Relaxed structures: CaWO4

Films of CaWO4 with (010) faces were cut to different thicknesses. Each has the bulk's composition, and bare surfaces. Indices refer to the conventional cell of the ordered crystal (P2/c). The in-plane lattice was held at the bulk's, and all atoms relaxed.

CaWO4 (P2/c), relaxed in HSE06:
{"group": "P2/c", "cell": {"a": 5.162, "b": 5.856, "c": 5.143, "beta": 92.89}, "sites": [["Ca", "2e", 0, 0.2066, 0.75], ["O", "4g", 0.2632, 0.1297, 0.1192], ["O", "4g", 0.2989, 0.4098, 0.535], ["W", "2f", 0.5, 0.3228, 0.25]]}

The (010) surface of CaWO4 (P2/c), 5.8 Å film, relaxed in HSE06:
12
Lattice="5.1431 0.0409 0 -0.3 5.1527 0 0 0 17.3688" pbc="T T F"
O 0.124 1.627 6.372
O 2.148 3.546 6.372
Ca 3.857 0.031 7.335
W 1.136 2.587 7.424
O 2.245 1.373 8.232
O 0.027 3.8 8.232
O 4.817 1.394 9.136
O 2.598 3.82 9.136
W 3.707 2.607 9.945
Ca 1.286 0.01 10.034
O 2.695 1.647 10.997
O 4.72 3.567 10.997

The (010) surface of CaWO4 (P2/c), 5.8 Å film, relaxed in PBEsol:
12
Lattice="5.1515 -0.0004 0 -0.3416 5.136 0 0 0 17.3688" pbc="T T F"
O 0.141 1.583 6.405
O 2.094 3.553 6.405
Ca 3.864 0 7.345
W 1.117 2.568 7.487
O 2.301 1.358 8.251
O -0.067 3.778 8.251
O 4.877 1.358 9.118
O 2.509 3.777 9.118
W 3.693 2.568 9.882
Ca 1.288 0 10.023
O 2.716 1.583 10.964
O 4.669 3.552 10.964

The (010) surface of CaWO4 (P2/c), 5.8 Å film, relaxed in r2SCAN:
12
Lattice="5.1888 -0.0198 0 -0.3634 5.148 0 0 0 17.3688" pbc="T T F"
O 0.114 1.603 6.385
O 2.117 3.535 6.385
Ca 3.892 -0.015 7.352
W 1.115 2.569 7.453
O 2.264 1.347 8.233
O -0.033 3.791 8.233
O 4.859 1.337 9.135
O 2.561 3.781 9.135
W 3.71 2.559 9.916
Ca 1.297 -0.005 10.017
O 2.709 1.594 10.984
O 4.711 3.525 10.984

The (010) surface of CaWO4 (P2/c), 11.5 Å film, relaxed in HSE06:
24
Lattice="5.1431 0.0409 0 -0.3 5.1527 0 0 0 23.1215" pbc="T T F"
O 0.256 1.544 6.441
O 2.015 3.629 6.441
Ca 3.857 0.031 7.229
W 1.136 2.587 7.54
O 2.452 1.436 8.225
O -0.18 3.737 8.225
O 5.052 1.509 9.123
O 2.363 3.705 9.123
W 3.707 2.607 9.791
Ca 1.286 0.01 10.22
O 3.003 1.434 10.904
O 4.412 3.78 10.904
O 0.431 1.414 12.218
O 1.84 3.759 12.218
Ca 3.857 0.031 12.901
W 1.136 2.587 13.331
O 2.48 1.489 13.999
O -0.209 3.684 13.999
O 5.023 1.456 14.897
O 2.391 3.758 14.897
W 3.707 2.607 15.582
Ca 1.286 0.01 15.893
O 2.828 1.565 16.68
O 4.587 3.649 16.68

The (010) surface of CaWO4 (P2/c), 11.5 Å film, relaxed in PBEsol:
24
Lattice="5.1515 -0.0004 0 -0.3416 5.136 0 0 0 23.1215" pbc="T T F"
O 0.224 1.525 6.492
O 2.011 3.61 6.492
Ca 3.864 0 7.344
W 1.117 2.568 7.6
O 2.423 1.397 8.299
O -0.189 3.738 8.299
O 5.024 1.443 9.159
O 2.362 3.693 9.159
W 3.693 2.568 9.84
Ca 1.288 0 10.229
O 2.984 1.39 10.966
O 4.401 3.745 10.966
O 0.408 1.391 12.155
O 1.826 3.745 12.155
Ca 3.864 0 12.892
W 1.117 2.568 13.282
O 2.448 1.443 13.963
O -0.214 3.693 13.963
O 4.999 1.397 14.823
O 2.387 3.738 14.823
W 3.693 2.568 15.522
Ca 1.288 0 15.778
O 2.799 1.525 16.629
O 4.586 3.61 16.629

The (010) surface of CaWO4 (P2/c), 11.5 Å film, relaxed in r2SCAN:
24
Lattice="5.1888 -0.0198 0 -0.3634 5.148 0 0 0 23.1215" pbc="T T F"
O 0.174 1.572 6.479
O 2.057 3.566 6.479
Ca 3.892 -0.015 7.368
W 1.115 2.569 7.576
O 2.354 1.356 8.302
O -0.123 3.782 8.302
O 4.987 1.428 9.154
O 2.433 3.69 9.154
W 3.71 2.559 9.884
Ca 1.297 -0.005 10.18
O 2.967 1.396 10.992
O 4.452 3.722 10.992
O 0.373 1.406 12.13
O 1.858 3.732 12.13
Ca 3.892 -0.015 12.941
W 1.115 2.569 13.238
O 2.393 1.438 13.967
O -0.162 3.7 13.967
O 4.948 1.347 14.82
O 2.472 3.772 14.82
W 3.71 2.559 15.545
Ca 1.297 -0.005 15.753
O 2.768 1.562 16.643
O 4.652 3.557 16.643

The (010) surface of CaWO4 (P2/c), 17.3 Å film, relaxed in HSE06:
36
Lattice="5.1431 0.0409 0 -0.3 5.1527 0 0 0 28.8742" pbc="T T F"
O 0.308 1.504 6.392
O 1.963 3.669 6.392
Ca 3.857 0.031 7.119
W 1.136 2.587 7.495
O 2.53 1.482 8.129
O 4.885 3.732 8.129
O -0.024 1.485 9.088
O 2.296 3.688 9.088
W 3.707 2.607 9.687
Ca 1.286 0.01 10.245
O 3.045 1.418 10.813
O 4.37 3.796 10.813
O 0.516 1.369 12.258
O 1.756 3.804 12.258
Ca 3.857 0.031 12.754
W 1.136 2.587 13.388
O 2.641 1.551 13.923
O 4.774 3.663 13.923
O 0.069 1.531 14.951
O 2.202 3.642 14.951
W 3.707 2.607 15.486
Ca 1.286 0.01 16.12
O 3.087 1.39 16.617
O 4.327 3.824 16.617
O 0.473 1.397 18.062
O 1.798 3.776 18.062
Ca 3.857 0.031 18.629
W 1.136 2.587 19.187
O 2.548 1.505 19.786
O 4.867 3.709 19.786
O -0.042 1.461 20.745
O 2.313 3.712 20.745
W 3.707 2.607 21.379
Ca 1.286 0.01 21.755
O 2.88 1.524 22.482
O 4.535 3.69 22.482

The (010) surface of CaWO4 (P2/c), 17.3 Å film, relaxed in PBEsol:
36
Lattice="5.1515 -0.0004 0 -0.3416 5.136 0 0 0 28.8742" pbc="T T F"
O 0.255 1.5 6.505
O 1.979 3.636 6.505
Ca 3.864 0 7.329
W 1.117 2.568 7.615
O 2.47 1.425 8.287
O -0.235 3.711 8.287
O -0.087 1.449 9.18
O 2.321 3.687 9.18
W 3.693 2.568 9.817
Ca 1.288 0 10.29
O 3.015 1.381 10.955
O 4.37 3.755 10.955
O 0.482 1.353 12.239
O 1.752 3.782 12.239
Ca 3.864 0 12.838
W 1.117 2.568 13.382
O 2.581 1.49 13.964
O 4.805 3.645 13.964
O 0.005 1.491 14.911
O 2.229 3.645 14.911
W 3.693 2.568 15.492
Ca 1.288 0 16.036
O 3.058 1.353 16.636
O 4.328 3.782 16.636
O 0.44 1.381 17.92
O 1.795 3.755 17.92
Ca 3.864 0 18.584
W 1.117 2.568 19.057
O 2.489 1.449 19.694
O 4.896 3.686 19.694
O 5.045 1.425 20.587
O 2.34 3.71 20.587
W 3.693 2.568 21.259
Ca 1.288 0 21.546
O 2.831 1.5 22.369
O 4.555 3.635 22.369

The (010) surface of CaWO4 (P2/c), 17.3 Å film, relaxed in r2SCAN:
36
Lattice="5.1888 -0.0198 0 -0.3634 5.148 0 0 0 28.8742" pbc="T T F"
O 0.195 1.554 6.519
O 2.036 3.584 6.519
Ca 3.892 -0.015 7.394
W 1.115 2.569 7.619
O 2.386 1.376 8.333
O -0.155 3.762 8.333
O 5.015 1.427 9.196
O 2.404 3.691 9.196
W 3.71 2.559 9.891
Ca 1.297 -0.005 10.252
O 2.994 1.391 11.011
O 4.426 3.727 11.011
O 0.444 1.38 12.222
O 1.787 3.758 12.222
Ca 3.892 -0.015 12.909
W 1.115 2.569 13.359
O 2.514 1.457 13.995
O 4.906 3.662 13.995
O -0.08 1.467 14.879
O 2.311 3.671 14.879
W 3.71 2.559 15.516
Ca 1.297 -0.005 15.965
O 3.038 1.37 16.652
O 4.382 3.748 16.652
O 0.4 1.401 17.863
O 1.831 3.737 17.863
Ca 3.892 -0.015 18.622
W 1.115 2.569 18.983
O 2.421 1.437 19.678
O -0.19 3.701 19.678
O 4.981 1.366 20.541
O 2.439 3.753 20.541
W 3.71 2.559 21.255
Ca 1.297 -0.005 21.48
O 2.789 1.544 22.355
O 4.631 3.574 22.355
